Relaxed structures: amorphous SiO2/HfO2 with an oxide layer of 75% Ti and 25% Ba

Each slab has the added oxide between SiO2 below and HfO2 above. Learned potentials melted, quenched and relaxed it. DFT then relaxed only its middle, for up to 12 steps.

A slab (Ba2Hf24O110Si24Ti6), relaxed in r2SCAN:
166
Lattice="10.5 0 0 0 10.5 0 0 0 29" pbc="T T F"
O 4.976 3.59 5.279
O 7.311 4.863 5.33
O 5.118 6.359 5.339
O 6.064 8.851 5.391
O 5.819 0.955 5.48
O 8.28 0.032 5.612
O 8.697 2.614 5.585
O 0.345 1.408 5.657
O 3.318 1.573 5.757
Si 5.746 4.946 5.795
Si 4.845 2.131 6.031
O 3.46 8.271 5.994
Si 6.719 10.214 6.016
Si 8.514 4.124 6.143
O 9.864 5.05 6.088
Si 5.002 7.804 6.069
Si 9.296 1.217 6.161
Si 1.825 1.175 6.335
O 1.703 10.051 6.341
O 1.164 7.209 6.546
Si 2.095 8.552 6.821
Si 0.31 5.913 7.12
O 5.679 4.941 7.428
O 5.481 2.404 7.541
O 1.847 2.175 7.623
O 7.958 3.794 7.639
O 5.318 7.782 7.669
O 6.62 9.999 7.653
O 9.252 0.925 7.791
O 1.253 4.799 7.852
Si 6.4 3.652 8.112
O 9.771 6.56 8.145
O 2.117 8.838 8.419
Si 1.799 3.466 8.602
Si 5.643 9.071 8.602
O 8.858 8.914 8.82
O 4.357 10.012 8.92
O 3.316 3.823 8.982
Si 9.143 10.495 9.112
Si 9.238 7.416 9.356
Si 2.885 9.756 9.522
O 5.903 3.836 9.669
O 0.058 0.248 9.828
O 2.452 0.78 9.848
O 7.867 6.678 9.805
O 0.97 2.94 9.909
O 6.159 8.572 10.076
O 8.082 0.535 10.208
Si 4.356 3.978 10.2
Si 1.056 1.358 10.421
O 10.259 7.425 10.612
O 3.902 5.372 10.935
Si 7.041 7.485 10.94
O 2.788 8.977 10.933
O 3.96 2.815 11.292
Si 7.831 1.559 11.423
O 6.251 1.74 11.375
O 8.755 2.928 11.376
O 6.195 6.469 11.857
O 8.141 8.131 11.947
O 0.933 1.462 12.019
O 4.368 0.214 12.126
Si 9.762 7.831 12.136
Si 4.86 1.749 12.171
Ti 4.493 6.376 12.393
Si 3.406 9.442 12.379
O 10.325 9.315 12.458
Ba 1.586 4.171 12.553
O 4.15 8.095 12.861
O 8.196 1.387 13.056
Si 8.648 3.056 13.062
O 10.246 6.709 13.175
O 7.371 3.995 13.316
Ti 0.668 0.103 13.36
O 2.345 9.9 13.49
O 4.91 2.33 13.661
O 4 5.27 13.717
O 9.978 3.346 13.895
Hf 5.796 3.957 14.547
O 1.965 2.308 14.579
O 10.278 0.359 14.859
O 1.28 5.001 15.234
Hf 10.313 6.696 15.332
O 5.766 5.814 15.372
O 8.358 6.949 15.441
O 0.7 8.378 15.399
Ti 0.658 3.331 15.667
Ba 7.559 0.367 15.791
O 7.1 3.125 15.779
O 3.532 7.764 15.826
O 4.626 0.612 15.863
Ti 3.225 1.964 15.851
O 4.154 3.621 15.921
Hf 3.712 5.787 16.093
Ti 3.84 9.492 16.43
O 2.317 10.479 16.4
Ti 0.376 9.896 16.486
O 9.586 3.644 16.61
Hf 6.899 6.904 16.708
O 6.03 8.805 16.894
Si 8.027 3.536 17.029
O 9.207 9.175 16.977
O 1.853 2.724 17.054
O 10.436 1.072 17.284
O 10.401 6.29 17.304
O 7.519 4.987 17.632
O 4.997 6.235 17.632
O 2.562 5.395 17.844
O 7.812 2.204 17.928
O 3.937 9.366 18.341
O 0.816 9.184 18.352
O 7.508 7.474 18.744
Hf 0.725 1.951 18.823
O 7.674 10.171 18.828
Hf 0.765 5.885 18.927
Hf 5.965 9.121 18.934
Hf 9.341 9.018 18.953
Hf 3.899 5.947 19.268
O 2.074 0.761 19.566
O 0.359 3.944 19.583
O 2.289 7.211 19.649
Hf 2.374 9.312 19.578
Hf 7.097 5.373 19.654
O 9.787 0.634 19.815
Hf 7.614 1.561 19.775
O 5.225 4.483 19.776
O 5.71 0.516 19.878
O 7.731 3.657 19.945
O 10.123 7.341 19.866
O 5.153 7.453 19.904
O 3.653 5.707 21.45
O 8.9 5.712 21.45
O 3.65 9.223 21.447
O 8.899 9.222 21.446
O 3.651 2.214 21.455
O 8.901 2.21 21.454
O 6.176 2.209 21.644
O 0.923 5.709 21.647
O 0.923 9.213 21.643
O 6.173 9.208 21.647
O 0.926 2.212 21.653
O 6.174 5.705 21.651
Hf 5.057 0.459 21.936
Hf 10.307 0.462 21.938
Hf 5.058 3.955 21.941
Hf 10.309 3.959 21.942
Hf 5.063 7.457 21.937
Hf 10.311 7.462 21.934
Hf 2.394 2.21 23.041
Hf 7.641 2.206 23.036
Hf 2.396 5.709 23.032
Hf 7.646 5.706 23.035
Hf 2.394 9.214 23.031
Hf 7.646 9.211 23.032
O 3.684 0.462 23.409
O 8.933 0.459 23.411
O 3.685 3.961 23.413
O 8.933 3.961 23.41
O 3.687 7.463 23.403
O 8.938 7.463 23.403
O 1.242 0.459 23.465
O 6.49 0.459 23.462
O 1.245 3.963 23.468
O 6.493 3.954 23.466
O 1.248 7.462 23.456
O 6.499 7.457 23.462

A slab (Ba2Hf24O110Si24Ti6), relaxed in r2SCAN:
166
Lattice="10.5 0 0 0 10.5 0 0 0 30" pbc="T T F"
O 4.485 0.013 5.249
O 4.401 7.62 5.311
O 4.502 2.638 5.795
Si 3.951 9.093 5.848
O 2.312 8.982 5.889
O 3.802 5.15 5.991
Si 5.057 1.201 6.246
O 6.688 1.162 6.411
O 2.048 3.235 6.623
Si 3.596 3.694 6.639
Si 4.222 6.594 6.592
O 0.42 6.954 7.026
Si 1.615 8.083 7.098
O 10.227 4.294 7.248
O 8.996 0.065 7.298
O 5.656 6.439 7.335
O 4.698 9.013 7.311
O 8.428 6.353 7.524
O 2.917 7.122 7.507
Si 7.608 0.792 7.727
Si 0.862 3.185 7.723
O 4.47 0.941 7.763
Si 9.959 5.845 7.765
O 0.477 1.61 7.906
O 0.916 9.347 7.899
Si 10.395 0.1 8.16
O 4.059 3.789 8.187
Si 6.963 6.134 8.227
O 6.933 4.547 8.517
Si 5.059 10.08 8.459
O 8.03 2.126 8.598
O 6.671 10.283 8.626
O 1.39 3.783 9.15
O 10.196 5.705 9.348
Si 7.41 3.348 9.488
Si 3.022 3.755 9.517
O 6.903 7.016 9.591
O 10.085 10.497 9.716
O 4.312 9.855 9.845
O 3.331 2.408 10.381
O 6.075 3.221 10.443
O 3.25 4.976 10.541
O 3.752 7.455 10.584
O 7.926 9.234 10.645
O 8.569 3.463 10.67
Si 10.381 6.073 10.91
Si 7.671 7.66 10.867
O 1.331 6.782 11.001
Si 9.227 10.1 10.991
O 9.103 7.01 11.12
Si 3.854 8.968 11.111
Si 2.865 6.336 11.344
O 8.753 0.974 11.642
O 2.377 9.46 11.67
Si 3.715 2.194 11.929
Si 8.594 2.501 12
Si 6.03 3.691 11.999
O 10.169 9.258 11.98
O 10.352 5.034 12.149
O 4.709 1.02 12.3
O 6.881 7.501 12.252
O 4.899 8.998 12.305
O 6.592 5.115 12.415
O 4.525 3.513 12.552
O 7.105 2.701 12.721
Si 1.125 9.169 12.653
O 2.352 2.114 12.81
O 3.148 6.346 12.94
O 9.517 2.869 13.259
Si 7.031 6.361 13.372
O 1.168 7.906 13.629
Hf 5.283 10.222 13.747
O 0.991 10.459 13.685
Ti 9.574 4.716 13.814
O 7.053 0.618 13.943
O 8.579 6.316 13.927
Si 1.994 1.143 14.05
O 6.901 8.782 14.439
O 3.414 0.51 14.61
Ti 2.749 7.261 14.613
Ti 7.529 2.106 14.828
O 6.162 6.278 14.767
O 4.199 8.432 14.844
O 7.968 4.041 14.98
O 1.357 2.05 15.204
O 0.219 4.516 15.179
Ba 3.93 3.315 15.434
Ba 9.597 9.006 15.379
Ti 6.013 8.073 15.681
O 9.081 1.516 15.765
O 3.176 5.944 15.758
O 6.218 1.989 16.02
Ti 10.335 2.811 15.973
O 1.931 8.441 16.04
O 5.439 9.865 16.331
Hf 7.321 5.394 16.539
Hf 3.371 9.847 16.491
O 7.348 7.442 16.81
O 5.533 4.813 17.056
O 3.286 1.159 17.306
O 9.117 4.323 17.32
Ti 6.614 0.591 17.531
O 8.084 9.932 17.578
O 0.448 10.16 17.577
O 0.424 2.541 17.685
O 2.668 3.859 17.708
Hf 3.656 5.684 17.772
O 9.833 7.595 17.816
O 7.754 1.959 18.189
O 1.735 6.308 18.17
Hf 0.605 4.655 18.328
Hf 1.159 8.36 18.29
O 3.176 9.005 18.291
Hf 9.61 0.792 18.549
O 4.912 7.139 18.453
O 7.481 5.805 18.705
Hf 8.263 8.158 18.848
O 5.725 0.03 18.895
Hf 2.555 2.068 18.897
Hf 8.173 3.757 19.151
O 3.976 5.129 19.762
O 9.843 5.107 19.759
Hf 4.61 8.907 19.77
O 9.179 9.858 19.836
O 9.356 2.395 19.939
O 1.479 3.685 19.939
Hf 5.846 5.897 19.925
O 1.129 1.07 19.98
O 6.457 3.823 20.141
O 6.593 8.074 20.224
O 1.02 8.318 20.206
O 3.923 2.473 20.347
O 3.64 10.412 20.6
O 9.082 7.517 20.737
O 3.952 7.694 21.232
Hf 0.25 2.458 21.373
Hf 3.008 4.227 21.355
Hf 5.649 2.3 21.581
Hf 10.348 6.038 21.618
Hf 10.29 9.333 21.588
O 6.44 0.386 21.778
O 6.43 6.063 21.791
O 1.895 5.757 21.923
Hf 2.799 0.666 22.158
O 9.989 4.09 22.204
Hf 7.661 7.709 22.239
O 9.947 0.922 22.301
O 2.047 2.594 22.33
O 4.681 4.218 22.432
O 7.469 2.797 22.496
O 1.513 9.721 22.462
O 0.427 7.632 22.709
Hf 2.518 7.79 22.713
O 8.725 6.131 22.945
O 8.603 9.388 22.857
O 4.515 1.408 22.982
Hf 8.237 1.046 23.416
O 3.635 9.522 23.413
Hf 5.555 9.973 23.395
Hf 5.322 5.931 23.455
Hf 8.361 4.173 23.63
O 6.12 8.001 23.566
O 3.568 6.662 23.957
O 6.707 4.932 24.429
O 8.959 2.518 24.535
O 6.795 0.354 24.586

A slab (Ba2Hf24O110Si24Ti6), relaxed in r2SCAN:
166
Lattice="10.5 0 0 0 10.5 0 0 0 29" pbc="T T F"
O 0.985 2.749 5.148
O 1.237 5.369 5.274
O 4.037 5.784 5.345
O 2.121 0.061 5.521
O 10.129 0.573 5.522
O 2.299 7.861 5.499
O 9.185 4.072 5.73
Si 0.334 4.105 5.845
O 6.572 4.59 5.833
Si 2.515 6.272 5.822
O 8.583 8.67 5.827
Si 1.067 1.28 5.857
O 7.373 2.01 5.91
O 6.233 7.219 5.893
Si 5.492 5.781 6.159
Si 7.741 3.559 6.361
Si 1.964 9.177 6.396
Si 9.562 9.841 6.435
O 6.373 9.893 6.366
Si 7.108 8.425 6.526
Si 7.122 0.737 6.925
O 0.416 9.106 6.947
O 1.441 1.63 7.426
O 0.587 4.054 7.445
O 2.531 6.176 7.44
O 8.574 0.166 7.452
O 5.068 5.57 7.72
O 2.905 9.26 7.723
O 7.752 3.458 8.017
O 3.155 3.699 7.99
O 7.347 8.009 8.085
O 6.284 1.317 8.181
Si 1.657 3.068 8.162
Si 3.575 5.255 8.274
Si 7.092 2.414 9.065
Si 3.156 9.302 9.317
Si 7.253 7.486 9.617
O 1.338 3.106 9.739
O 4.718 9.25 9.711
O 8.291 1.642 9.826
O 3.318 5.544 9.844
O 2.365 8.035 9.873
O 8.621 6.62 9.977
O 6.018 6.629 10.058
O 2.561 0.08 10.167
O 6.113 2.998 10.225
O 0.743 6.127 10.333
Si 2.281 6.591 10.538
O 7.209 8.897 10.502
Si 5.767 9.47 10.937
Si 9.86 6.657 10.992
O 5.795 0.556 11.254
Si 1 3.08 11.309
O 10.056 8.212 11.349
Si 8.739 1.63 11.37
O 9.989 2.602 11.484
Si 2.282 0.374 11.733
Si 5.999 2.109 11.652
O 9.09 0.147 11.858
O 1.992 1.948 11.935
O 2.807 6.763 12.043
Ba 5.764 5.391 12.07
O 7.524 2.221 12.271
O 1.227 4.339 12.288
O 5.305 8.723 12.346
Si 10.067 9.467 12.314
O 1.072 10.02 12.332
O 9.603 5.791 12.359
O 4.974 2.856 12.574
O 3.475 0.112 12.802
Si 0.118 5.096 13.475
Si 2.867 6.498 13.651
O 9.67 8.984 13.811
Ti 4.374 9.391 13.766
O 10.232 3.507 14.004
O 3.969 5.408 13.988
O 1.372 6.003 14.11
Ba 3.089 3.03 14.213
O 3.337 7.96 14.271
O 5.754 10.329 14.751
O 9.607 5.653 14.908
O 8.861 0.845 15.25
O 1.005 1.226 15.335
Ti 9.937 2.388 15.345
Ti 9.359 9.648 15.434
O 3.456 10.264 15.667
O 8.009 8.762 16.219
Ti 5.128 0.405 16.294
O 8.397 3.308 16.278
Ti 1.839 0.082 16.426
O 4.404 2.149 16.419
Ti 9.459 5.04 16.513
O 0.442 9.251 16.495
O 0.309 3.488 16.63
O 8.249 6.02 17.573
O 5.482 9.482 17.63
O 0.198 6.036 17.688
O 2.025 1.239 17.893
O 6.18 1.332 17.892
Hf 7.58 7.911 17.904
O 2.566 9.285 17.957
O 9.526 1.163 18.129
Hf 7.889 2.512 18.075
O 2.682 6.767 18.091
O 5.78 6.87 18.066
O 2.586 3.746 18.215
Hf 0.908 7.956 18.166
Hf 4.457 2.898 18.331
Hf 0.713 2.867 18.546
O 6.327 3.861 18.481
Hf 4.182 8.088 18.482
O 9.444 8.289 18.633
O 9.195 3.825 18.851
Hf 9.636 5.713 19.483
O 7.488 9.384 19.466
Hf 2.42 0.142 19.609
Hf 5.953 0.144 19.558
Hf 2.522 5.356 19.567
Hf 5.956 5.542 19.589
Hf 9.379 10.317 19.62
O 0.765 9.509 19.677
O 4.229 1.563 19.838
O 4.308 4.364 19.823
O 0.795 4.362 19.904
O 4.225 9.512 19.93
O 7.701 1.431 20.025
O 7.751 6.525 20.047
O 0.834 6.866 20.042
O 0.852 1.54 20.115
O 4.289 6.822 20.104
O 2.508 0.356 21.701
O 6.018 0.359 21.699
O 9.519 0.358 21.695
O 2.506 5.607 21.703
O 6.016 5.612 21.699
O 9.513 5.612 21.705
O 2.511 2.88 21.901
O 6.014 2.883 21.891
O 9.512 2.886 21.893
O 2.521 8.133 21.898
O 6.021 8.136 21.89
O 9.524 8.133 21.898
Hf 0.76 1.766 22.184
Hf 4.264 1.768 22.186
Hf 7.765 1.768 22.18
Hf 0.77 7.016 22.191
Hf 4.27 7.019 22.185
Hf 7.77 7.019 22.185
Hf 2.512 4.351 23.286
Hf 6.015 4.353 23.28
Hf 9.512 4.352 23.286
Hf 2.522 9.601 23.287
Hf 6.023 9.601 23.281
Hf 9.523 9.604 23.282
O 7.774 0.392 23.65
O 0.765 0.39 23.656
O 4.267 0.392 23.654
O 0.758 3.199 23.713
O 4.266 3.203 23.711
O 7.762 3.202 23.709
O 0.764 5.641 23.663
O 4.263 5.643 23.652
O 7.761 5.644 23.658
O 0.775 8.448 23.718
O 4.276 8.451 23.713
O 7.77 8.452 23.711

A slab (Ba2Hf24O110Si24Ti6), relaxed in r2SCAN:
166
Lattice="10.5 0 0 0 10.5 0 0 0 29" pbc="T T F"
O 5.09 1.649 5.191
O 2.459 2.173 5.206
O 3.092 10.142 5.173
O 7.808 2.2 5.455
O 2.63 7.328 5.48
Si 3.602 1.123 5.676
O 6.095 4.151 5.717
O 10.441 2.784 5.771
O 9.418 0.23 5.934
Si 6.279 2.517 5.907
O 2.141 4.635 5.864
O 0.182 6.115 5.926
Si 3.26 8.761 6.023
Si 1.507 3.139 6.103
Si 9.194 1.832 6.232
O 4.846 8.746 6.247
Si 1.749 6.162 6.256
O 8.343 5.433 6.363
O 9.32 8.074 6.49
Si 6.777 5.261 6.708
O 6.265 6.781 6.663
O 7.219 9.412 6.785
Si 9.443 6.507 6.862
Si 8.832 9.543 6.886
Si 6.088 8.315 7.153
O 3.617 1.126 7.307
O 6.202 2.205 7.506
O 2.619 8.9 7.501
O 1.699 2.822 7.698
O 8.988 1.961 7.857
O 1.749 6.509 7.864
O 6.53 4.688 8.207
Si 3.077 2.262 8.334
O 4.138 3.494 8.434
O 9.324 9.931 8.385
O 9.465 6.393 8.493
Si 5.746 3.326 8.584
Si 2.61 7.685 8.576
O 5.972 8.357 8.786
O 3.969 6.852 8.889
Si 9.083 0.897 9.087
O 7.475 0.857 9.484
O 3.176 1.56 9.803
Si 5.154 7.409 9.829
O 2.07 8.312 9.963
Si 9.257 6.003 10.062
O 5.981 3.363 10.195
O 10.017 1.252 10.298
O 8.435 4.574 10.322
O 6.011 6.182 10.43
O 0.222 5.611 10.695
Si 7.091 0.681 11.01
O 8.622 7.234 10.968
O 5.467 0.551 11.104
Si 5.731 4.735 11.085
O 4.435 8.164 11.086
Si 3.905 1.008 11.15
Si 2.893 8.663 11.32
O 4.186 4.701 11.506
O 7.871 9.836 11.538
Si 8.096 3.62 11.632
O 2.978 10.252 11.625
O 7.698 2.037 11.768
Si 8.453 8.409 12.132
O 3.824 2.139 12.294
O 6.813 4.456 12.3
Ti 0.397 4.835 12.303
O 1.899 3.845 12.423
O 2.092 7.97 12.537
Si 3.5 3.689 12.573
O 9.41 3.764 12.598
O 10.024 8.69 12.663
Ba 10.279 1.017 12.829
O 0.19 6.246 13.356
Si 0.708 7.786 13.383
O 7.484 8.094 13.382
O 4.149 4.128 13.976
O 8.286 0.265 14.22
Ti 7.046 9.691 14.572
O 1.01 8.1 14.915
O 5.521 0.367 15.015
O 1.57 4.338 15.235
Ba 7.169 5.021 15.205
O 0.437 1.646 15.434
Ti 3.325 4.282 15.607
O 9.035 3.531 16.132
O 7.277 9.146 16.235
O 3.813 2.618 16.345
O 6.548 2.754 16.335
O 3.933 5.791 16.293
Ti 5.362 1.414 16.415
O 9.847 9.464 16.455
Hf 0.453 3.415 16.584
Ti 0.419 8 16.669
Ti 0.485 0.549 16.843
O 9.799 6.553 16.818
O 1.841 9.803 17.029
O 1.402 1.926 17.747
O 9.351 0.994 17.837
Hf 8.097 2.643 17.783
O 6.777 0.796 17.864
O 1.987 4.434 17.937
Hf 8.281 9.619 17.898
O 4.192 0.755 18.041
O 1.847 7.448 17.959
O 7.309 4.667 18.054
O 4.489 7.878 18.103
O 7.371 7.66 18.235
O 4.501 4.254 18.329
Hf 3.514 6.06 18.304
Hf 3.288 9.429 18.415
Hf 3.286 2.62 18.513
O 9.874 3.789 18.5
Hf 8.663 6.137 18.544
O 9.859 8.443 18.733
Hf 5.912 0.774 19.74
Hf 6.014 4.327 19.705
Hf 0.882 4.363 19.712
Hf 5.99 7.851 19.692
O 7.404 2.62 19.85
O 4.917 6.124 19.846
Hf 0.863 7.723 19.763
O 4.848 2.474 19.927
O 10.157 6.042 19.878
O 4.841 9.581 19.916
O 2.145 9.326 20.022
O 7.428 9.675 19.967
O 2.155 2.832 20.148
O 2.209 6.032 20.089
O 7.416 6.046 20.222
O 1.019 0.838 21.794
O 6.268 0.833 21.805
O 1.014 4.333 21.794
O 6.264 4.328 21.807
O 1.016 7.835 21.796
O 6.266 7.824 21.807
O 3.548 0.832 21.989
O 8.797 0.831 21.999
O 3.544 4.337 21.992
O 8.791 4.328 22.007
O 3.546 7.835 21.991
O 8.794 7.83 22.002
Hf 2.431 2.584 22.273
Hf 7.68 2.578 22.294
Hf 2.43 6.085 22.275
Hf 7.68 6.079 22.294
Hf 2.431 9.585 22.275
Hf 7.683 9.58 22.289
Hf 5.014 0.831 23.386
Hf 10.272 0.832 23.384
Hf 5.013 4.332 23.388
Hf 10.271 4.329 23.386
Hf 5.013 7.831 23.388
Hf 10.27 7.831 23.385
O 1.067 2.584 23.751
O 3.867 2.583 23.802
O 6.31 2.578 23.766
O 9.124 2.578 23.819
O 1.066 6.082 23.752
O 3.867 6.085 23.807
O 6.31 6.077 23.766
O 9.126 6.082 23.816
O 1.065 9.586 23.75
O 3.866 9.583 23.81
O 6.309 9.581 23.757
O 9.124 9.582 23.816

A slab (Ba2Hf24O110Si24Ti6), relaxed in r2SCAN:
166
Lattice="10.5 0 0 0 10.5 0 0 0 29" pbc="T T F"
O 4.387 8.602 5.157
O 2.157 7.042 5.297
O 7.006 9.18 5.322
O 1.742 9.541 5.375
O 4.971 0.527 5.567
O 9.665 8.575 5.584
Si 2.89 8.423 5.732
Si 5.517 9.542 5.873
O 5.868 2.868 6.011
O 2.182 4.626 6.036
O 10.315 5.756 5.976
O 10.125 0.453 6.104
O 7.888 6.806 6.08
O 8.047 4.34 6.181
Si 8.16 8.385 6.155
Si 0.329 9.527 6.194
O 3.144 2.26 6.32
Si 1.388 6 6.274
Si 4.702 1.822 6.478
O 0.4 2.81 6.495
Si 8.85 5.644 6.645
Si 1.938 3.24 6.799
Si 7.188 3.207 6.903
Si 9.874 1.693 7.076
O 8.286 2.009 7.059
O 3.113 8.473 7.349
O 5.635 9.435 7.487
O 8.072 8.752 7.75
O 0.643 9.047 7.732
O 1.496 6.551 7.805
O 4.987 1.571 8.071
O 8.966 5.626 8.269
Si 1.843 8.073 8.273
O 1.97 3.516 8.384
O 6.578 3.609 8.373
O 10.328 1.296 8.561
Si 6.776 9.222 8.614
Si 5.469 2.688 9.146
O 7.241 0.046 9.442
O 4.315 3.716 9.629
Si 2.756 4.072 9.667
O 6.014 8.271 9.695
Si 9.329 5.524 9.839
O 1.986 8.111 9.844
O 10.163 4.112 9.878
O 2.616 5.645 9.897
Si 0.233 0.734 10.066
O 1.851 0.596 10.29
O 0.021 6.543 10.377
O 5.888 1.949 10.516
Si 1.594 6.725 10.57
O 8.066 5.565 10.756
O 3.812 9.577 10.815
O 10.005 9.963 10.812
Si 6.792 0.626 10.901
O 2.034 3.475 11.02
Si 5.185 8.772 11.009
O 10.339 1.918 11.113
Si 0.365 3.399 11.11
Si 2.651 10.421 11.602
O 6.135 9.883 11.72
O 4.832 7.38 11.786
O 7.873 1.245 11.875
O 2.09 6.722 12.11
O 1.539 9.438 12.292
Ba 6.548 4.919 12.409
Si 10.443 9.664 12.41
O 0.258 4.138 12.529
O 3.255 0.787 12.801
Si 3.592 6.978 12.79
Ti 2.144 4.504 13.142
O 9.765 8.366 13.081
O 3.892 5.428 13.185
O 10.109 0.428 13.381
Ti 8.604 1.47 13.515
O 8.48 3.346 13.655
O 8.639 6.217 13.836
O 2.873 3.175 13.879
O 3.515 7.997 13.966
Ti 9.624 4.684 14.142
Si 8.977 7.752 14.385
O 1.162 5.287 14.486
O 7.591 0.831 14.752
O 7.684 8.607 14.752
Hf 3.263 1.262 14.867
O 5.3 9.819 15.607
O 9.85 7.628 15.77
O 2.591 10.113 15.826
O 1.747 1.955 15.869
O 4.778 2.011 15.946
O 9.547 4.634 15.874
Hf 3.754 8.447 15.902
Ti 7.005 9.92 15.92
Ba 3.814 4.736 16.03
O 5.252 7.04 16.3
Hf 0.553 5.917 16.43
O 2.336 7.012 16.507
O 9.666 0.119 17.227
Hf 1.271 0.663 17.323
O 7.177 0.696 17.381
O 1.412 4.558 17.514
O 7.362 8.726 17.622
Hf 5.593 2.073 17.833
Hf 9.675 8.577 17.872
O 1.076 9.097 17.917
O 7.357 3.118 18.048
O 4.229 3.494 18.044
O 3.986 8.696 17.978
Ti 8.853 1.717 18.105
O 0.131 2.279 18.239
O 0.077 6.754 18.221
Hf 5.777 7.336 18.18
O 2.768 0.767 18.604
Hf 2.205 7.337 18.639
O 4.133 6.248 18.704
O 7.023 5.891 18.84
O 5.504 0.694 19.323
Hf 0.634 4.127 19.354
Hf 7.303 9.957 19.5
Ti 7.367 4.328 19.608
Hf 3.848 9.985 19.573
O 8.527 1.056 19.664
Hf 3.741 4.525 19.651
O 8.952 8.759 19.727
O 1.96 5.697 19.782
O 9.147 3.824 19.913
O 5.73 8.613 19.936
O 2.215 3.194 20.051
O 5.701 3.59 20.069
O 2.425 8.599 20.106
O 0.421 4.592 21.686
O 3.921 4.593 21.687
O 7.423 4.59 21.686
O 0.429 9.844 21.681
O 3.928 9.838 21.682
O 7.423 9.842 21.684
O 0.422 2.067 21.879
O 3.924 2.065 21.873
O 7.42 2.064 21.877
O 0.418 7.316 21.88
O 3.922 7.314 21.883
O 7.426 7.312 21.874
Hf 2.173 3.182 22.166
Hf 5.671 3.184 22.168
Hf 9.17 3.182 22.168
Hf 2.171 8.43 22.165
Hf 5.675 8.43 22.166
Hf 9.171 8.432 22.165
Hf 0.423 0.595 23.266
Hf 3.925 0.594 23.264
Hf 7.421 0.597 23.268
Hf 0.417 5.844 23.271
Hf 3.919 5.844 23.273
Hf 7.422 5.846 23.27
O 2.17 4.548 23.641
O 5.669 4.552 23.642
O 9.17 4.552 23.641
O 2.176 9.799 23.637
O 5.676 9.801 23.639
O 9.176 9.805 23.633
O 2.176 1.74 23.689
O 5.67 1.745 23.695
O 9.17 1.745 23.695
O 2.166 6.991 23.695
O 5.675 6.993 23.693
O 9.168 6.996 23.7
